Relaxed crystal structures

La(CN2)Cl (P21/m), relaxed in HSE06:
{"group": "P2_1/m", "cell": {"a": 5.335, "b": 4.021, "c": 7.599, "beta": 100.26}, "sites": [["La", "2e", 0.1767, 0.25, 0.2356], ["C", "2e", 0.3467, 0.25, 0.8581], ["N", "2e", 0.1235, 0.25, 0.8818], ["N", "2e", 0.5665, 0.25, 0.8389], ["Cl", "2e", 0.746, 0.25, 0.4587]]}

K2CN2 (C2/m), relaxed in HSE06:
{"group": "C2/m", "cell": {"a": 5.794, "b": 5.734, "c": 5.828, "beta": 109.28}, "sites": [["K", "4i", 0.3238, 0, 0.7099], ["C", "2a", 0, 0, 0], ["N", "4i", 0.1557, 0, 0.2038]]}
